Relaxed structures: PdGeS

In PdGeS, one Ge atom in 8 was replaced by P, As or Tl. All runs used one cell of 24 atoms, in which the atoms and the lattice relaxed.

P substituting for Ge in PdGeS (Pca21), 1 in 8, relaxed in r2SCAN:
24
Lattice="-5.9116 -0.0167 5.8803 5.8921 0.0057 5.8608 0.0211 5.9658 -5.8761" pbc="T T T"
Pd 0 4.47 -2.949
S 2.279 5.141 -2.283
Ge -0.633 3.785 -0.655
Pd -2.912 4.47 -0.002
Pd 2.981 4.474 -0.01
Pd 0.035 1.507 0.064
S 0.691 5.137 0.645
S -5.199 5.116 0.663
P 0.627 2.179 2.306
Ge -2.32 3.769 2.287
Ge 3.603 3.785 2.277
Pd -2.978 1.484 2.93
Pd 2.86 1.505 2.917
Pd -0.007 4.409 2.926
S -0.611 0.897 3.517
S 2.289 5.145 3.583
Ge -3.595 2.175 5.224
Ge 2.303 2.192 5.237
Ge -0.648 3.767 5.24
Pd 0.023 1.484 5.865
S -2.269 0.808 6.517
S 3.616 0.814 6.523
Ge 0.614 2.155 8.176
S -0.73 0.788 9.503

P substituting for Ge in PdGeS (Pca21), 1 in 8, relaxed in PBEsol:
24
Lattice="-5.8614 -0.0233 5.8361 5.8348 0.0055 5.8093 0.0278 5.8995 -5.8317" pbc="T T T"
Pd 0.021 4.449 -2.93
S 2.257 5.096 -2.256
Ge -0.64 3.733 -0.664
Pd -2.901 4.443 -0.006
Pd 2.939 4.453 -0.019
Pd 0.02 1.465 0.066
S -5.142 5.062 0.672
S 0.696 5.087 0.651
Ge 3.586 3.734 2.243
P 0.638 2.159 2.274
Ge -2.28 3.713 2.255
Pd -2.931 1.436 2.906
Pd 2.848 1.464 2.885
Pd 0.016 4.377 2.893
S -0.617 0.871 3.505
S 2.259 5.096 3.563
Ge -3.581 2.153 5.174
Ge 2.262 2.174 5.179
Ge -0.66 3.713 5.181
Pd 0 1.437 5.812
S -2.243 0.785 6.483
S 3.589 0.795 6.48
Ge 0.618 2.13 8.099
S -0.738 0.758 9.44

P substituting for Ge in PdGeS (Pca21), 1 in 8, relaxed in HSE06:
24
Lattice="-5.8826 -0.0199 5.8532 5.8583 0.0054 5.8288 0.0249 5.9344 -5.8483" pbc="T T T"
Pd 0.009 4.461 -2.938
S 2.269 5.113 -2.269
Ge -0.633 3.76 -0.656
Pd -2.903 4.458 -0.005
Pd 2.957 4.464 -0.014
Pd 0.027 1.484 0.063
S 0.689 5.107 0.643
S -5.168 5.085 0.665
P 0.628 2.171 2.293
Ge -2.302 3.743 2.272
Ge 3.586 3.758 2.261
Pd -2.954 1.461 2.914
Pd 2.853 1.482 2.9
Pd 0.002 4.398 2.91
S -0.608 0.894 3.5
S 2.275 5.113 3.568
Ge -3.582 2.165 5.197
Ge 2.284 2.185 5.206
Ge -0.651 3.74 5.21
Pd 0.012 1.461 5.83
S -2.257 0.802 6.49
S 3.595 0.81 6.492
Ge 0.611 2.145 8.131
S -0.732 0.782 9.461

As substituting for Ge in PdGeS (Pca21), 1 in 8, relaxed in r2SCAN:
24
Lattice="-5.918 0.0089 5.8891 5.9224 0.0066 5.8935 -0.0033 5.964 -5.8835" pbc="T T T"
Pd -0.017 4.477 -2.947
S 2.27 5.139 -2.267
Ge -0.651 3.791 -0.652
Pd 0.02 1.494 0.004
Pd -2.934 4.481 0.006
Pd 2.979 4.47 0.013
S -5.23 5.14 0.661
S 0.674 5.146 0.659
As 0.646 2.2 2.3
Ge -2.333 3.797 2.306
Ge 3.62 3.791 2.308
Pd -2.983 1.5 2.938
Pd 2.935 1.493 2.956
Pd -0.03 4.485 2.962
S -0.664 0.848 3.585
S 2.286 5.148 3.613
Ge -3.597 2.194 5.23
Ge 2.327 2.197 5.267
Ge -0.651 3.789 5.27
Pd 0.031 1.502 5.891
S -2.272 0.831 6.542
S 3.639 0.82 6.557
Ge 0.647 2.196 8.191
S -0.699 0.825 9.519

As substituting for Ge in PdGeS (Pca21), 1 in 8, relaxed in PBEsol:
24
Lattice="-5.8658 0.0078 5.8417 5.8684 0.0073 5.8443 -0.0015 5.8965 -5.8354" pbc="T T T"
Pd 0.002 4.454 -2.925
S 2.244 5.092 -2.236
Ge -0.661 3.739 -0.658
Pd 0.004 1.452 0.006
Pd 2.934 4.447 0.009
Pd -2.925 4.457 0.003
S -5.175 5.09 0.669
S 0.677 5.098 0.666
As 0.656 2.182 2.271
Ge -2.294 3.746 2.276
Ge 3.603 3.742 2.278
Pd -2.936 1.455 2.911
Pd 2.923 1.453 2.926
Pd -0.008 4.457 2.933
S -0.669 0.825 3.573
S 2.257 5.103 3.597
Ge -3.581 2.176 5.178
Ge 2.289 2.18 5.212
Ge -0.663 3.738 5.213
Pd 0.011 1.458 5.838
S -2.243 0.811 6.506
S 3.615 0.8 6.516
Ge 0.655 2.178 8.113
S -0.701 0.805 9.455

As substituting for Ge in PdGeS (Pca21), 1 in 8, relaxed in HSE06:
24
Lattice="-5.8874 0.0101 5.8601 5.8928 0.006 5.8655 -0.0048 5.9316 -5.8547" pbc="T T T"
Pd -0.011 4.465 -2.934
S 2.256 5.109 -2.251
Ge -0.652 3.766 -0.652
Pd 0.013 1.473 0.006
Pd -2.926 4.471 0.004
Pd 2.956 4.458 0.012
S -5.202 5.112 0.662
S 0.671 5.117 0.659
As 0.645 2.193 2.289
Ge -2.317 3.774 2.292
Ge 3.604 3.765 2.296
Pd -2.96 1.479 2.921
Pd 2.924 1.472 2.94
Pd -0.022 4.473 2.947
S -0.661 0.846 3.569
S 2.273 5.118 3.601
Ge -3.582 2.187 5.202
Ge 2.312 2.19 5.24
Ge -0.652 3.765 5.242
Pd 0.024 1.481 5.859
S -2.258 0.83 6.515
S 3.622 0.817 6.529
Ge 0.647 2.188 8.149
S -0.697 0.823 9.479

Tl substituting for Ge in PdGeS (Pca21), 1 in 8, relaxed in r2SCAN:
24
Lattice="-5.9456 0.0686 5.9176 5.9931 0.0051 5.9652 -0.0557 5.9485 -5.9042" pbc="T T T"
Pd -0.067 4.481 -2.936
S 2.261 5.13 -2.248
Ge -0.701 3.805 -0.628
Pd -0.017 1.462 -0.142
Pd -3.002 4.507 0.032
Pd 2.983 4.473 0.051
S -5.32 5.198 0.663
S 0.642 5.158 0.701
Tl 0.689 2.187 2.293
Ge -2.346 3.849 2.355
Ge 3.634 3.79 2.369
Pd -2.998 1.522 2.975
Pd 3.11 1.462 3.044
Pd -0.076 4.632 3.027
S 2.263 5.14 3.675
S -0.812 0.715 3.778
Ge -3.627 2.236 5.271
Ge 2.367 2.196 5.312
Ge -0.66 3.845 5.312
Pd 0.038 1.53 5.955
S 3.704 0.849 6.629
S -2.293 0.894 6.627
Ge 0.727 2.282 8.223
S -0.601 0.927 9.529

Tl substituting for Ge in PdGeS (Pca21), 1 in 8, relaxed in PBEsol:
24
Lattice="-5.885 0.0809 5.8604 5.9429 0.0004 5.9186 -0.0695 5.8776 -5.8483" pbc="T T T"
Pd -0.047 4.453 -2.912
S 2.225 5.073 -2.207
Ge -0.718 3.754 -0.63
Pd -0.042 1.415 -0.127
Pd -3.001 4.488 0.028
Pd 2.925 4.444 0.055
S 0.637 5.112 0.713
S -5.271 5.156 0.672
Tl 0.698 2.179 2.275
Ge 3.617 3.738 2.34
Ge -2.306 3.806 2.32
Pd -2.952 1.485 2.94
Pd 3.096 1.413 3.015
Pd -0.055 4.61 2.999
S 2.236 5.089 3.666
S -0.805 0.703 3.755
Ge -3.613 2.222 5.21
Ge 2.326 2.176 5.253
Ge -0.675 3.799 5.255
Pd 0.018 1.492 5.904
S 3.675 0.829 6.59
S -2.26 0.88 6.578
Ge 0.746 2.27 8.139
S -0.591 0.923 9.463

Tl substituting for Ge in PdGeS (Pca21), 1 in 8, relaxed in HSE06:
24
Lattice="-5.912 0.0739 5.8881 5.9636 -0.0015 5.94 -0.0638 5.9177 -5.8774" pbc="T T T"
Pd -0.061 4.464 -2.926
S 2.244 5.096 -2.234
Ge -0.704 3.782 -0.629
Pd -0.025 1.44 -0.135
Pd -2.997 4.501 0.027
Pd 2.957 4.462 0.05
S 0.635 5.132 0.701
S -5.295 5.174 0.662
Tl 0.679 2.176 2.287
Ge -2.331 3.831 2.334
Ge 3.615 3.764 2.356
Pd 3.091 1.439 3.026
Pd -2.976 1.504 2.959
Pd -0.068 4.619 3.009
S 2.249 5.111 3.664
S -0.808 0.708 3.763
Ge -3.612 2.228 5.247
Ge 2.35 2.184 5.283
Ge -0.66 3.824 5.283
Pd 0.032 1.508 5.93
S 3.687 0.847 6.604
S -2.276 0.893 6.6
Ge 0.729 2.272 8.185
S -0.598 0.924 9.487
